Relaxed structures: amorphous SiO2/HfO2 with an oxide layer of 75% Ti and 25% Pa

Each slab has the added oxide between SiO2 below and HfO2 above. Learned potentials melted, quenched and relaxed it. DFT then relaxed only its middle, for up to 12 steps.

A slab (Hf24O113Pa2Si24Ti6), relaxed in r2SCAN:
169
Lattice="10.5 0 0 0 10.5 0 0 0 29" pbc="T T F"
O 9.397 2.346 5.124
O 8.346 4.826 5.131
O 0.727 4.237 5.158
Si 9.644 3.925 5.526
O 1.41 1.772 5.594
O 10.32 10.194 5.615
O 6.551 6.678 5.738
O 3.377 3.662 5.801
Si 10.37 1.303 5.91
Si 1.814 3.294 6.004
O 2.364 9.515 6.119
Si 7.235 5.285 6.248
O 4.699 8.564 6.343
O 6.019 4.172 6.393
Si 0.819 9.331 6.57
O 4.219 6.012 6.663
Si 5.361 7.169 6.73
Si 4.443 4.417 6.785
O 0.429 7.787 6.898
O 9.6 4.135 7.113
Si 3.451 9.07 7.247
O 9.992 1.498 7.492
O 1.483 3.366 7.602
O 7.773 5.666 7.757
O 2.749 7.837 8.085
O 0.869 9.965 8.07
Si 0.24 4.218 8.232
Si 1.226 7.245 8.247
O 4.112 3.984 8.31
O 0.948 5.666 8.343
O 5.928 7.349 8.258
O 4.053 10.207 8.25
Si 10.428 0.563 8.745
Si 6.957 6.333 8.974
O 8.965 0.134 9.284
O 10.182 3.613 9.62
O 0.601 7.815 9.629
O 6.041 5.242 9.749
O 6.296 10.464 9.693
Si 4.607 4.474 9.825
O 8.05 7.145 9.835
Si 4.678 10.238 9.762
O 0.825 1.259 9.874
Si 7.758 0.237 10.353
O 4.04 0.979 10.542
O 3.445 5.425 10.48
Si 0.517 2.647 10.64
O 4.238 8.951 10.694
O 1.898 3.399 10.946
O 4.822 3.334 10.97
Si 0.659 7.271 11.144
O 7.83 1.639 11.192
O 0.879 5.687 11.249
Si 8.243 7.912 11.247
O 8.1 9.51 11.331
Si 2.267 4.887 11.48
Si 4.394 1.984 11.749
O 9.727 7.598 11.819
O 1.998 7.882 11.813
O 10.213 2.24 11.972
O 6.947 7.427 12.053
Si 3.443 8.534 12.054
Si 8.691 2.016 12.544
O 3.041 2.027 12.682
O 5.542 1.452 12.787
O 2.671 4.95 13.037
O 4.444 7.576 12.952
O 3.065 9.757 13.059
Si 6.044 7.802 13.313
O 8.558 3.344 13.48
O 8.426 0.77 13.577
Ti 2.456 0.796 13.841
O 6.023 9.312 13.919
O 0.683 0.487 14.115
O 0.177 5.475 14.429
O 6.628 6.705 14.359
Ti 5.773 0.711 14.462
O 9.884 8.48 14.595
Ti 9.62 10.291 14.637
O 1.094 3.047 14.688
Ti 9.89 3.859 14.702
Ti 2.286 4.399 14.76
O 3.997 0.748 14.859
O 2.281 7.446 15.225
O 3.894 3.664 15.264
O 6.139 2.196 15.499
Pa 3.87 8.808 15.71
Pa 0.315 7.138 15.86
Ti 6.784 6.429 16.125
Si 5.186 3.316 16.162
O 9.17 0.057 16.314
O 2.242 9.954 16.265
O 5.529 10.042 16.334
O 9.328 3.954 16.378
O 6.085 4.692 16.449
O 1.86 5.13 16.442
O 8.789 6.537 16.383
O 5.346 7.373 16.47
O 4.774 3.056 17.737
O 3.588 8.521 17.907
O 0.264 8.817 17.943
Hf 9.037 5.088 18.051
O 0.323 6.313 18.091
O 7.496 8.894 18.118
O 0.453 0.882 18.249
O 7.333 0.917 18.226
O 7.171 6.22 18.199
O 3.877 0.569 18.325
Hf 2.074 10.03 18.319
Hf 5.779 10.082 18.306
Hf 9.124 10.222 18.292
Hf 1.904 4.971 18.44
O 3.848 5.732 18.455
Hf 5.695 4.793 18.684
O 7.651 3.81 18.784
O 0.014 3.919 18.916
O 2.369 3.245 19.315
Hf 3.958 2.062 19.643
Hf 0.543 2.174 19.723
Hf 3.818 7.426 19.662
Hf 0.271 7.63 19.722
Hf 7.387 7.607 19.714
O 5.52 8.615 19.733
Hf 7.248 2.162 19.773
O 2.068 8.663 19.884
O 9.145 8.842 19.983
O 9.134 1.224 20.089
O 5.508 3.377 20.108
O 9.073 6.22 20.064
O 5.665 0.826 20.162
O 2.154 0.9 20.201
O 1.982 6.144 20.156
O 5.649 6.169 20.237
O 0.355 2.082 21.834
O 3.861 2.078 21.831
O 7.361 2.08 21.832
O 0.353 7.333 21.846
O 3.86 7.33 21.843
O 7.361 7.332 21.845
O 0.363 4.807 22.039
O 3.863 4.805 22.035
O 7.364 4.805 22.037
O 0.361 10.054 22.032
O 3.862 10.051 22.029
O 7.363 10.052 22.032
Hf 2.112 0.667 22.314
Hf 5.614 0.666 22.315
Hf 9.111 0.67 22.317
Hf 2.112 5.92 22.329
Hf 5.614 5.918 22.328
Hf 9.112 5.923 22.332
Hf 0.363 3.331 23.421
Hf 3.863 3.329 23.417
Hf 7.364 3.329 23.42
Hf 0.361 8.586 23.427
Hf 3.862 8.585 23.424
Hf 7.362 8.584 23.426
O 2.111 2.037 23.785
O 5.612 2.036 23.787
O 9.111 2.037 23.792
O 2.109 7.29 23.799
O 5.611 7.289 23.8
O 9.109 7.29 23.807
O 2.113 9.732 23.846
O 5.611 9.732 23.846
O 9.112 9.734 23.848
O 2.116 4.477 23.851
O 5.613 4.476 23.85
O 9.114 4.478 23.852

A slab (Hf24O113Pa2Si24Ti6), relaxed in r2SCAN:
169
Lattice="10.5 0 0 0 10.5 0 0 0 29" pbc="T T F"
O 9.19 0.723 5.104
O 6.332 1.3 5.083
O 3.861 0.31 5.247
O 1.359 10.039 5.33
O 3.289 8.157 5.51
O 3.444 5.372 5.663
Si 7.74 1.018 5.858
Si 4.929 1.329 5.937
Si 2.856 9.693 5.893
Si 10.483 0.13 5.975
O 4.402 2.863 6.017
Si 3.821 6.833 6.289
O 5.456 6.79 6.306
Si 3.469 4.04 6.612
O 7.414 4.981 6.576
O 7.447 10.14 6.639
O 1.947 3.514 6.662
O 8.003 7.577 6.672
O 0.426 1.409 6.845
O 7.867 2.301 6.844
O 9.841 3.925 6.81
O 9.927 9.384 6.848
Si 6.879 6.454 7.001
Si 0.567 2.962 7.237
Si 8.284 3.799 7.272
Si 8.409 9.022 7.277
O 5.157 0.792 7.471
O 3.045 9.826 7.523
O 3.082 6.84 7.768
O 3.98 4.497 8.117
O 5.314 8.679 8.291
Si 4.472 10.071 8.296
O 6.716 6.516 8.62
O 0.556 2.949 8.855
O 8.104 3.951 8.864
O 8.279 9.181 8.869
Si 3.489 5.823 8.952
Si 5.77 7.561 9.414
O 2.378 1.434 9.754
O 2.268 5.381 9.881
O 4.531 6.633 9.907
O 4.398 10.413 9.868
Si 1.056 2.235 10.175
Si 8.187 8.711 10.396
Si 7.999 3.796 10.49
O 9.232 7.483 10.618
O 6.643 8.2 10.623
Si 3.237 0.538 10.788
O 0.023 1.162 10.767
O 8.198 2.233 10.924
O 9.172 4.782 11.001
O 1.425 3.356 11.328
O 6.685 4.289 11.332
O 8.488 10.028 11.293
Si 1.828 4.959 11.367
O 2.323 9.878 11.413
Si 9.104 1.019 11.521
Si 9.602 6.221 11.588
O 0.691 5.988 11.817
O 3.77 1.544 11.921
O 3.054 4.875 12.438
O 2.788 7.667 12.682
Si 1.997 9.074 12.774
Ti 3.513 3.045 12.908
Si 6.276 4.521 12.917
O 8.94 6.611 12.998
O 0.408 8.853 12.971
O 9.368 1.157 13.112
O 5.481 5.91 13.103
O 5.211 3.342 13.358
Ti 3.858 6.614 13.701
O 7.502 4.426 13.977
O 2.53 9.972 14.017
O 7.42 9.091 14.056
O 2.541 2.69 14.339
Pa 9.337 8.23 14.29
O 4.675 8.011 14.574
Ti 9.497 1.198 14.915
O 2.915 6.108 15.17
Ti 6.306 8.307 15.228
O 4.554 0.49 15.401
O 7.778 1.605 15.423
O 0.251 2.356 15.543
O 0.168 7.17 15.491
O 9.718 10.027 15.541
Si 3.082 10.259 15.498
O 7.482 6.892 15.557
Si 1.859 2.418 15.799
Ti 7.606 4.952 15.751
O 2.228 0.909 16.257
O 6.24 3.842 16.414
O 9.158 4.412 16.388
Pa 6.113 1.427 16.53
Hf 1.782 7.034 16.483
O 2.689 8.961 16.459
O 6.19 9.474 16.612
O 2.505 3.451 16.848
O 1.271 5.674 17.919
O 4.959 2.308 18.054
O 7.69 0.184 18.23
O 7.568 5.376 18.175
O 0.763 8.126 18.199
O 7.699 2.772 18.288
O 4.252 10.448 18.332
O 0.674 0.12 18.365
Hf 9.306 4.08 18.394
O 4.106 4.962 18.429
O 4.227 7.891 18.407
O 7.794 8.144 18.411
O 0.61 3.126 18.51
Hf 5.968 4.138 18.568
Ti 2.344 4.186 18.56
Hf 2.467 9.461 18.639
Hf 5.95 9.255 18.68
Hf 9.452 9.473 18.677
O 9.573 5.628 19.71
Hf 4.288 1.415 19.834
Hf 0.709 1.564 19.812
Hf 7.728 6.717 19.793
Hf 0.778 6.777 19.79
Hf 7.713 1.488 19.877
Hf 4.182 6.557 19.877
O 2.634 2.906 20.043
O 5.995 0.282 20.118
O 2.479 0.412 20.081
O 9.438 0.352 20.123
O 2.366 5.555 20.133
O 5.981 5.582 20.065
O 5.959 2.885 20.285
O 9.362 2.88 20.269
O 6.013 8.052 20.317
O 2.42 8.163 20.256
O 9.564 8.154 20.264
O 0.733 1.741 21.94
O 4.229 1.741 21.942
O 7.732 1.741 21.941
O 0.733 6.992 21.944
O 4.23 6.991 21.945
O 7.729 6.993 21.945
O 0.73 4.263 22.133
O 4.231 4.263 22.137
O 7.731 4.263 22.135
O 0.731 9.512 22.135
O 4.234 9.515 22.134
O 7.73 9.513 22.138
Hf 2.48 3.145 22.425
Hf 5.981 3.146 22.425
Hf 9.481 3.145 22.425
Hf 2.482 8.395 22.428
Hf 5.98 8.394 22.431
Hf 9.481 8.395 22.429
Hf 0.732 0.48 23.521
Hf 4.232 0.48 23.523
Hf 7.732 0.478 23.524
Hf 0.732 5.728 23.523
Hf 4.23 5.729 23.526
Hf 7.731 5.729 23.524
O 2.48 1.769 23.898
O 5.982 1.763 23.893
O 9.481 1.765 23.894
O 2.481 7.019 23.901
O 5.978 7.014 23.9
O 9.481 7.016 23.898
O 2.478 4.577 23.952
O 5.982 4.574 23.954
O 9.482 4.575 23.953
O 2.482 9.829 23.951
O 5.98 9.823 23.959
O 9.482 9.825 23.956

A slab (Hf24O113Pa2Si24Ti6), relaxed in r2SCAN:
169
Lattice="10.5 0 0 0 10.5 0 0 0 29" pbc="T T F"
O 3.067 4.83 5.175
O 4.667 7.1 5.244
O 5.625 4.54 5.295
O 2.52 8.545 5.37
O 5.421 1.825 5.556
O 1.335 2.779 5.585
O 0.708 10.421 5.628
Si 4.436 5.567 5.689
O 0.04 7.7 5.705
O 4.965 9.688 5.688
O 9.241 5.176 5.816
Si 4.02 8.399 5.98
O 3.071 0.876 6.077
O 7.597 3.036 6.054
Si 1.106 8.886 6.088
Si 1.522 1.25 6.191
Si 5.995 3.208 6.16
Si 2.011 4.146 6.217
Si 4.64 0.647 6.322
Si 10.241 6.297 6.483
O 1.077 5.396 6.671
Si 8.636 4.002 6.785
O 4.352 5.691 7.31
O 9.753 3.099 7.526
O 2.792 3.655 7.571
O 3.855 8.33 7.609
O 1.115 1.322 7.736
O 5.402 3.393 7.684
O 1.316 8.785 7.714
O 5.012 0.699 7.906
O 7.817 4.798 7.941
O 9.558 6.74 7.902
Si 4.153 4.334 8.169
Si 10.461 2.067 8.544
Si 2.661 8.774 8.632
Si 8.626 5.834 8.871
O 9.31 1.032 8.996
O 3.073 10.17 9.336
Si 4.472 0.505 9.447
O 2.343 7.621 9.715
O 8.343 9.216 9.656
O 4.085 4.489 9.755
O 9.66 5.061 9.839
O 7.707 6.707 9.845
O 0.488 2.827 9.876
Si 9.109 0.018 10.205
O 4.242 1.939 10.16
O 5.438 10.197 10.484
Si 10.016 3.794 10.733
Si 8.097 8.01 10.709
Si 3.99 3.343 10.913
O 0.045 10.112 10.855
O 8.667 3.056 11.206
Si 2.72 7.567 11.284
O 4.234 8.072 11.382
O 8.211 0.565 11.452
O 9.509 7.846 11.557
O 2.595 3.333 11.718
O 6.858 8.318 11.669
Si 5.438 9.087 11.694
O 2.742 6.057 11.836
O 5.042 3.786 12.069
O 0.154 4.374 12.113
O 1.621 8.427 12.114
Si 0.11 9.005 12.066
Si 8.282 1.92 12.316
Ti 1.951 4.745 12.731
O 7.35 4.835 12.932
O 6.855 2.242 12.987
Si 6.202 3.714 13.167
O 5.19 9.524 13.223
O 9.373 1.936 13.495
O 10.226 9.678 13.484
Pa 9.22 5.393 13.741
O 0.883 6.138 13.781
O 8.587 7.228 13.887
O 1.865 1.395 14.284
O 2.569 4.256 14.382
Hf 0.049 0.899 14.705
O 4.608 1.148 14.673
O 5.604 3.928 14.686
Ti 3.272 2.413 14.769
Ti 5.231 9.995 14.971
O 0.001 4.233 15.067
O 6.995 9.99 15.319
Ti 1.354 5.685 15.53
O 8.061 4.274 15.592
Pa 8.614 8.601 15.595
O 10.335 6.803 16.033
O 10.017 9.989 16.035
Si 6.522 3.824 16.075
O 2.835 6.42 16.149
O 7.021 7.33 16.087
O 4.257 8.909 16.276
O 10.41 2.151 16.439
O 3.168 2.467 16.478
O 6.471 2.308 16.556
Ti 9.657 3.929 16.686
O 6.133 4.739 17.362
Ti 3.546 7.637 17.377
O 0.735 4.882 17.561
Hf 6.939 6.736 17.948
O 8.725 8.074 17.863
O 1.553 0.188 18.04
O 8.71 2.899 17.991
O 8.706 5.462 17.954
O 1.642 7.791 18.021
O 5.179 0.484 18.109
O 8.561 0.367 18.172
Hf 3.301 1.458 18.217
O 4.875 6.602 18.166
Hf 10.367 6.866 18.204
Hf 6.94 1.62 18.35
Hf 10.404 1.57 18.49
O 1.703 2.582 18.77
O 4.292 2.987 18.998
O 6.702 8.406 19.244
O 3.566 8.555 19.157
Hf 5.085 4.679 19.411
Hf 1.642 9.348 19.502
O 6.798 3.148 19.646
Hf 8.497 4.227 19.621
Hf 1.437 4.34 19.6
Hf 8.586 9.428 19.552
Hf 5.146 9.655 19.629
O 10.336 8.317 19.721
O 10.18 3.104 19.928
O 3.203 5.36 20.005
O 6.912 5.705 19.965
O 10.398 5.669 19.982
O 6.883 0.336 20.101
O 10.332 0.279 20.062
O 3.307 0.365 20.072
O 1.578 4.437 21.693
O 5.075 4.435 21.694
O 8.575 4.436 21.692
O 1.577 9.687 21.691
O 5.076 9.685 21.692
O 8.577 9.686 21.689
O 1.578 1.714 21.886
O 5.078 1.713 21.887
O 8.577 1.713 21.885
O 1.578 6.963 21.886
O 5.077 6.962 21.889
O 8.578 6.962 21.885
Hf 3.327 0.6 22.176
Hf 6.827 0.6 22.175
Hf 10.328 0.601 22.174
Hf 3.326 5.849 22.178
Hf 6.827 5.849 22.177
Hf 10.328 5.85 22.177
Hf 1.578 3.185 23.275
Hf 5.078 3.185 23.277
Hf 8.577 3.185 23.276
Hf 1.578 8.437 23.276
Hf 5.078 8.435 23.276
Hf 8.578 8.435 23.273
O 10.327 4.479 23.649
O 3.325 9.73 23.65
O 6.828 9.731 23.649
O 10.326 9.729 23.647
O 3.328 2.038 23.7
O 6.827 2.039 23.7
O 10.327 2.038 23.699
O 3.324 4.48 23.652
O 6.827 4.481 23.652
O 3.327 7.289 23.702
O 6.829 7.29 23.699
O 10.328 7.288 23.701

A slab (Hf24O113Pa2Si24Ti6), relaxed in r2SCAN:
169
Lattice="10.5 0 0 0 10.5 0 0 0 29" pbc="T T F"
O 4.816 9.271 5.155
O 5.303 1.534 5.281
O 2.946 6.941 5.378
O 7.318 10.379 5.366
O 1.127 8.597 5.469
O 5.71 4.229 5.582
Si 5.718 0.02 5.729
O 1.994 0.681 5.799
O 0.053 6.23 5.945
O 5.503 6.865 5.863
Si 4.252 7.87 5.871
O 3.381 3.003 6.129
O 7.854 5.862 6.081
Si 1.434 7.113 6.064
O 9.991 10.393 6.072
O 0.699 2.908 6.239
Si 5.011 2.874 6.163
Si 1.025 9.971 6.298
Si 8.499 0.38 6.378
O 8.59 2.023 6.356
Si 6.28 5.552 6.37
Si 2.096 2.129 6.555
Si 9.253 5.872 6.913
Si 9.8 2.844 7.086
O 3.852 8.416 7.338
O 5.594 0.103 7.352
O 9.397 4.352 7.452
O 5.571 2.79 7.708
O 1.685 7.072 7.684
O 1.512 9.627 7.828
O 8.112 10.235 7.822
O 6.005 5.307 7.971
O 2.183 1.842 8.159
O 9.069 6.907 8.177
Si 2.499 8.381 8.219
O 10.091 1.973 8.422
Si 6.66 10.375 8.534
Si 5.738 3.947 8.847
Si 0.977 1.725 9.268
O 6.128 9.046 9.34
O 6.782 1.009 9.694
Si 9.191 7.251 9.724
O 7.084 3.945 9.775
O 2.33 8.538 9.839
O 4.532 4.136 9.868
O 10.046 8.62 9.877
O 4.902 6.771 10.015
O 0.956 0.357 10.146
O 1.144 2.962 10.273
O 7.681 7.283 10.329
O 2.443 5.321 10.4
O 9.985 6.045 10.429
Si 6.147 7.811 10.38
Si 0.938 9.254 10.45
Si 4.039 5.513 10.602
Si 1.837 4.028 11.238
Si 6.604 1.065 11.311
Si 7.291 4.011 11.39
O 5.185 0.405 11.699
O 8.829 4.165 11.833
O 6.72 2.579 11.859
Si 9.887 5.382 11.9
O 5.832 8.131 11.962
O 0.913 8.917 12.046
O 7.812 0.276 12.111
O 2.952 3.3 12.175
O 0.761 4.65 12.249
O 6.616 5.266 12.171
O 4.19 5.511 12.226
O 9.673 6.619 12.935
Ti 5.696 6.474 13.232
Hf 4.79 9.678 13.178
Ti 10.482 8.168 13.435
Ti 3.882 4.053 13.562
Si 7.963 10.43 13.697
O 4.147 7.814 13.764
O 9.084 9.294 13.882
O 5.169 2.799 13.972
O 3.225 10.474 14.062
O 6.41 10.161 14.233
O 2.338 4.917 14.357
O 6.969 6.93 14.493
O 4.776 5.541 14.591
O 8.294 1.196 14.698
O 1.215 7.677 14.668
O 0.109 3.312 15.104
O 2.642 2.545 15.229
Si 1.616 3.816 15.337
Pa 3.108 7.003 15.432
O 0.745 0.611 15.557
Ti 2.542 0.664 15.595
Pa 6.072 2.034 15.689
Hf 9.726 1.812 16.05
Ti 6.734 7.28 16.229
O 5.201 8.276 16.239
O 4.527 0.698 16.294
O 5.099 3.578 16.493
O 7.873 2.993 16.578
O 8.05 8.384 16.643
O 2.738 9.137 16.598
O 1.716 4.655 16.717
O 3.778 6.253 17.213
O 9.512 0.414 17.746
O 6.736 5.888 17.678
Hf 4.651 9.654 17.661
O 6.593 0.522 17.808
O 2.39 0.825 17.773
O 10.146 2.897 17.843
Hf 4.65 4.676 18.135
O 9.817 5.432 18.089
Hf 8.183 4.174 18.24
Ti 1.788 9.472 18.308
Hf 8.053 9.558 18.258
Hf 1.082 4.26 18.543
O 0.464 8.239 18.551
O 6.092 8.628 18.709
O 6.187 3.431 18.822
O 3.154 3.526 18.775
O 3.3 9.04 19.064
Hf 9.976 1.509 19.475
Hf 2.789 1.67 19.546
Hf 9.995 6.821 19.538
Hf 6.57 1.653 19.572
Hf 6.575 6.882 19.608
O 8.375 8.064 19.564
O 8.389 2.78 19.669
O 4.688 0.824 19.786
O 1.185 0.199 19.923
O 1.059 2.747 19.9
O 4.977 5.673 19.892
O 8.179 0.289 20.013
O 8.133 5.542 19.998
O 1.1 5.612 19.999
O 2.958 1.518 21.659
O 6.454 1.515 21.66
O 9.958 1.514 21.665
O 2.96 6.768 21.667
O 6.456 6.765 21.67
O 9.955 6.764 21.669
O 2.953 4.242 21.861
O 6.454 4.24 21.861
O 9.959 4.237 21.86
O 2.954 9.493 21.864
O 6.457 9.487 21.86
O 9.955 9.489 21.856
Hf 1.204 0.105 22.146
Hf 4.707 0.102 22.147
Hf 8.205 0.103 22.146
Hf 1.206 5.353 22.154
Hf 4.705 5.355 22.154
Hf 8.208 5.354 22.152
Hf 2.955 2.765 23.246
Hf 6.454 2.767 23.244
Hf 9.956 2.768 23.247
Hf 9.956 8.02 23.248
Hf 2.955 8.018 23.251
Hf 6.457 8.016 23.251
O 1.213 1.472 23.619
O 4.707 1.472 23.619
O 8.199 1.475 23.616
O 1.212 6.725 23.623
O 4.706 6.722 23.629
O 8.207 6.724 23.625
O 1.204 3.912 23.679
O 4.701 3.912 23.675
O 8.207 3.914 23.672
O 1.201 9.165 23.673
O 4.707 9.162 23.672
O 8.207 9.166 23.672

A slab (Hf24O113Pa2Si24Ti6), relaxed in r2SCAN:
169
Lattice="10.5 0 0 0 10.5 0 0 0 29" pbc="T T F"
O 3.835 1.949 5.206
O 5.42 7.312 5.205
O 4.566 9.791 5.288
O 7.179 9.641 5.366
O 4.214 4.76 5.453
O 2.009 0.063 5.639
O 2.869 7.014 5.744
O 0.617 8.298 5.697
O 9.753 10.49 5.698
Si 3.579 0.453 5.849
O 0.619 5.64 5.832
Si 5.799 8.831 5.771
Si 4.319 6.324 5.948
O 7.817 1.751 6.055
Si 3.627 3.347 6.052
Si 8.202 0.136 6.178
O 2.006 3.444 6.23
Si 0.658 9.84 6.194
O 9.778 3.491 6.34
Si 1.352 7.005 6.292
Si 0.667 4.243 6.662
Si 8.435 2.931 7.04
O 3.978 0.544 7.427
O 4.425 3.103 7.448
O 5.976 8.555 7.364
O 7.401 4.099 7.563
O 4.625 6.351 7.551
O 0.725 9.852 7.803
O 8.092 10.269 7.773
O 1.272 7.04 7.926
Si 4.677 1.736 8.286
O 0.771 4.534 8.261
O 8.822 2.155 8.407
Si 5.634 7.336 8.377
O 6.238 1.427 8.61
Si 7.788 0.97 8.821
O 6.863 6.361 8.827
Si 7.139 4.801 9.038
Si 1.254 5.853 9.055
Si 1.167 9.876 9.366
O 2.72 9.357 9.523
O 3.876 1.81 9.692
O 4.966 7.916 9.683
O 5.873 4.114 9.824
O 2.709 5.608 9.755
O 1.038 0.795 10.102
O 7.984 0.299 10.22
O 8.291 4.853 10.193
O 0.189 8.855 10.214
O 0.271 6.149 10.307
Si 3.821 8.684 10.479
Si 3.417 2.197 11.176
O 1.994 2.904 11.333
Si 3.064 5.986 11.301
Si 5.524 4.186 11.412
O 3.068 7.599 11.422
O 4.664 9.673 11.454
O 4.507 5.406 11.706
Si 8.387 0.415 11.753
Si 8.147 5.272 11.782
Si 10.437 8.937 11.809
Ti 0.909 1.383 11.919
O 9.594 1.468 11.878
O 4.758 2.841 11.89
Si 0.357 5.981 11.921
O 8.867 9.362 12.144
O 3.052 0.933 12.186
O 7.75 6.768 12.245
O 6.907 4.272 12.28
O 1.864 5.534 12.314
O 9.653 4.998 12.39
O 0.918 10.008 12.478
O 7.105 0.842 12.557
O 0.165 7.496 12.58
Si 4.042 10.301 12.8
O 3.437 9.116 13.712
O 0.778 2.15 13.825
Ti 7.907 7.923 13.793
O 4.969 0.507 13.912
Hf 6.565 1.94 14.09
O 8.381 2.597 14.352
O 6.343 8.419 14.488
Ti 1.956 8.562 14.692
O 9.021 9.168 14.731
O 5.469 3.449 14.854
O 8.644 6.674 14.883
O 0.441 4.925 15.124
O 1.229 10.047 15.117
Pa 10.176 2.89 15.282
Hf 5.122 9.713 15.581
O 6.686 0.7 15.689
Ti 9.852 6.016 16.045
O 0.603 7.734 15.99
O 3.213 8.174 16.022
Ti 10.101 9.573 16.036
O 9.52 0.829 16.215
O 8.804 4.433 16.239
O 3.418 4.819 16.346
O 3.684 0.31 16.419
Ti 4.941 3.926 16.453
O 5.944 5.268 17.48
O 6.02 9.614 17.501
Pa 7.752 0.714 17.628
O 3.843 2.714 17.621
O 1.242 2.562 17.719
O 6.41 2.691 17.67
O 0.991 5.804 17.671
Hf 2.127 7.761 17.668
O 1.108 9.765 17.668
O 8.93 2.587 17.805
O 9.04 9.341 17.759
Hf 2.606 0.795 17.927
Hf 7.835 4.356 18.033
O 8.881 6.227 18.003
Hf 2.511 4.338 18.097
O 3.358 6.401 18.534
O 3.319 9.1 18.655
Hf 10.327 2.51 19.297
Hf 5.129 2.553 19.297
Hf 5.148 5.928 19.282
Hf 10.326 5.885 19.323
Hf 5.104 9.579 19.297
Hf 10.393 9.708 19.283
O 3.941 0.906 19.428
O 9.134 0.786 19.457
O 3.931 4.22 19.58
O 9.159 4.225 19.609
O 0.761 7.786 19.59
O 6.443 0.768 19.669
O 5.998 7.748 19.747
O 1.165 0.804 19.765
O 1.164 4.264 19.783
O 6.481 4.313 19.802
O 5.203 2.538 21.434
O 10.457 2.522 21.436
O 5.206 6.028 21.435
O 10.461 6.025 21.437
O 5.204 9.526 21.427
O 10.454 9.531 21.43
O 2.481 2.532 21.634
O 7.731 2.532 21.629
O 2.484 6.029 21.63
O 7.736 6.026 21.624
O 2.481 9.531 21.622
O 7.728 9.527 21.634
Hf 1.366 0.78 21.916
Hf 6.619 0.78 21.916
Hf 1.368 4.28 21.922
Hf 6.615 4.28 21.919
Hf 1.369 7.78 21.914
Hf 6.617 7.775 21.916
Hf 3.952 2.531 23.02
Hf 9.202 2.527 23.018
Hf 3.954 6.03 23.02
Hf 9.201 6.026 23.017
Hf 3.952 9.529 23.01
Hf 9.204 9.527 23.015
O 2.805 0.778 23.441
O 5.245 0.781 23.383
O 8.056 0.78 23.443
O 10.495 0.775 23.39
O 5.246 4.283 23.394
O 8.054 4.28 23.446
O 10.495 4.275 23.392
O 2.805 7.784 23.441
O 5.246 7.78 23.387
O 8.055 7.773 23.443
O 10.496 7.782 23.384
O 2.805 4.283 23.451
